Relaxed surfaces of VMg2O3 (I4/mmm)

Miller indices refer to the conventional cell with roughly a = 3.0 Å, c = 12.7 Å. A slab's termination, or an adsorbate's site, needn't be the most stable one. Unless it was free, the lattice is the bulk crystal's, which may come from another functional.

A (110) slab (12 Mg, 18 O and 6 V atoms), relaxed in r2SCAN:
36
Lattice="4.2416 0 0 -2.1208 6.367 0 0 0 25.1642" pbc="T T F"
O 0 0 7.186
V 2.121 0 7.332
Mg 0 2.125 7.337
O 2.121 2.161 7.319
O 0 4.206 7.319
Mg 2.121 4.242 7.337
V 0 0 9.352
O 2.121 0 9.411
O 0 2.143 9.426
Mg 2.121 2.125 9.414
Mg 0 4.242 9.414
O 2.121 4.224 9.426
O 0 0 11.494
V 2.121 0 11.543
Mg 0 2.119 11.524
O 2.121 2.149 11.528
O 0 4.218 11.528
Mg 2.121 4.249 11.524
V 0 0 13.621
O 0 2.149 13.636
Mg 2.121 2.118 13.64
Mg 0 4.249 13.64
O 2.121 4.218 13.636
O 2.121 0 13.67
Mg 0 2.125 15.75
O 2.121 2.143 15.738
O 0 4.224 15.738
Mg 2.121 4.242 15.75
O 0 0 15.754
V 2.121 0 15.813
V 0 0 17.832
Mg 2.121 2.125 17.827
O 0 2.161 17.846
Mg 0 4.242 17.827
O 2.121 4.206 17.846
O 2.121 0 17.979

A (001) slab (8 Mg, 12 O and 4 V atoms), relaxed in r2SCAN with the first 8 atoms held:
24
Lattice="4.2417 0 0 0 4.2416 0 0 0 25.1729" pbc="T T F"
Mg 0 0 11.526
O 2.121 0 11.495
O 0 2.121 11.495
Mg 2.121 2.121 11.526
O 0 0 13.647
V 2.121 0 13.647
V 0 2.121 13.647
O 2.121 2.121 13.647
V 0 0 7.287
V 2.121 2.121 7.287
O 2.121 0 7.356
O 0 2.121 7.356
O 0 0 9.425
Mg 2.121 0 9.403
Mg 0 2.121 9.403
O 2.121 2.121 9.425
Mg 0 0 15.779
O 2.121 0 15.793
O 0 2.121 15.793
Mg 2.121 2.121 15.779
O 0 0 17.896
Mg 2.121 0 17.862
Mg 0 2.121 17.862
O 2.121 2.121 17.896
